Relaxed structures from a DFT study of the aqueous cleavage of the Ge-Si bond of Ge(SiH3)(OH)2-SiH3 (a cluster model of SiGe) by F⁻; 6 further explicit waters

They can include metastable forms and fragments. Learned potentials proposed many of the starting structures.

The reactants' complex (1 F, 1 Ge, 20 H, 8 O and 2 Si atoms, charge -1, singlet), relaxed in B3LYP-D4 in a continuum of water:
32
pbc="F F F"
O -0.402 0.737 1.685
Ge -0.378 -1.064 1.375
O 0.398 -1.294 -0.261
Si 1.218 -1.934 2.94
Si -2.657 -1.83 1.259
F -0.901 -0.021 -2.124
O 0.876 3.345 -0.925
O 1.36 1.254 -2.725
O -1.543 1.958 -0.473
O 2.758 -0.06 -0.635
O 2.048 1.929 1.216
O -3.002 -1.396 -2.859
H -0.903 1.204 0.964
H -2.211 -0.867 -2.574
H 0.754 -1.656 4.322
H 2.525 -1.273 2.703
H 1.351 -3.399 2.745
H -3.292 -1.68 2.592
H -2.683 -3.258 0.855
H -3.393 -1.014 0.261
H 1.077 2.695 -1.639
H 1.327 2.959 -0.138
H 1.989 0.797 -2.128
H 0.507 0.775 -2.574
H -0.784 2.566 -0.627
H -1.376 1.219 -1.112
H 3.501 -0.681 -0.648
H 1.943 -0.606 -0.465
H 2.459 1.254 0.632
H 1.192 1.51 1.473
H -0.131 -0.858 -0.988
H -3.629 -1.31 -2.126

The products' complex (1 F, 1 Ge, 20 H, 8 O and 2 Si atoms, charge -1, singlet), relaxed in B3LYP-D4 in a continuum of water:
32
pbc="F F F"
O 0.718 0.297 -1.262
Ge 0.736 1.618 -0.152
O -0.929 2.201 0.264
Si 2.019 1.631 1.872
Si 3.208 -1.911 -0.014
F 1.37 3.035 -1.112
O -0.495 -1.694 2.166
O -2.732 1.562 -1.706
O -2.174 0.536 2.13
O -0.669 -1.767 -0.551
O -3.217 -0.721 -0.185
O -0.71 0.758 -3.416
H 2.355 -1.44 1.101
H -1.575 2.037 -0.474
H 1.886 2.976 2.482
H 1.49 0.599 2.793
H 3.437 1.355 1.546
H 4.262 -2.804 0.532
H 3.854 -0.753 -0.677
H 2.392 -2.668 -0.992
H -0.492 -1.796 1.181
H 0.423 -1.483 2.395
H -2.091 1.267 -2.397
H -2.991 0.733 -1.238
H -1.54 -0.21 2.24
H -1.704 1.173 1.544
H -0.351 -2.535 -1.049
H -0.097 -0.975 -0.844
H -2.379 -1.19 -0.402
H -0.126 0.561 -2.614
H -3.01 -0.289 0.674
H -0.87 -0.101 -3.834

An intermediate (1 F, 1 Ge, 20 H, 8 O and 2 Si atoms, charge -1, singlet), relaxed in B3LYP-D4 in a continuum of water:
32
pbc="F F F"
O 0.702 0.152 -1.316
Ge 0.97 1.613 -0.314
O -0.607 2.165 0.298
Si 2.678 1.553 1.356
Si 3.055 -1.89 -0.413
F 1.377 2.847 -1.558
O 0.063 -1.822 1.934
O -2.687 1.626 -1.298
O -1.441 0.495 2.391
O -1.196 -1.791 -0.522
O -3.318 -0.33 0.575
O -1.171 0.469 -3.321
H 1.479 -0.506 -1.159
H -1.369 2.003 -0.335
H 2.421 0.382 2.219
H 3.978 1.454 0.659
H 2.578 2.817 2.124
H 2.808 -2.347 1.027
H 4.543 -1.597 -0.264
H 3.179 -3.277 -1.031
H -0.367 -1.917 1.048
H 1.016 -1.813 1.736
H -2.253 1.169 -2.057
H -3.049 0.91 -0.73
H -0.824 -0.269 2.31
H -1.107 1.146 1.733
H -0.621 -1.065 -0.844
H -2.019 -1.347 -0.223
H -4.151 -0.661 0.94
H -0.428 0.283 -2.701
H -2.761 -0.048 1.347
H -1.478 -0.403 -3.612

An intermediate (1 F, 1 Ge, 20 H, 8 O and 2 Si atoms, charge -1, singlet), relaxed in B3LYP-D4 in a continuum of water:
32
pbc="F F F"
O -1.936 0.717 1.956
Ge -1.221 0.522 0.215
O 0.45 1.1 0.692
Si -2.406 2.142 -1.09
Si -1.539 -1.835 -0.021
F -0.287 0.068 -1.882
O -0.87 -0.981 3.769
O 2.57 1.573 -1.152
O 2.099 -1.112 -1.704
O 1.567 -0.661 2.442
O 2.468 -2.522 0.69
O 0.838 1.901 -3.345
H -1.918 1.636 2.266
H 1.073 1.258 -0.053
H -1.45 3.065 -1.752
H -3.213 1.452 -2.128
H -3.324 2.943 -0.235
H -2.175 -2.419 1.19
H -2.443 -2.075 -1.175
H -0.252 -2.53 -0.257
H -1.308 -0.354 3.132
H -1.314 -1.83 3.623
H 2.072 1.892 -1.936
H 2.614 0.601 -1.312
H 2.172 -1.625 -0.867
H 1.169 -0.777 -1.743
H 1.221 0.015 1.805
H 0.771 -0.895 2.972
H 1.855 -3.272 0.692
H 2.108 -1.897 1.375
H 0.335 1.216 -2.823
H 0.272 2.687 -3.343
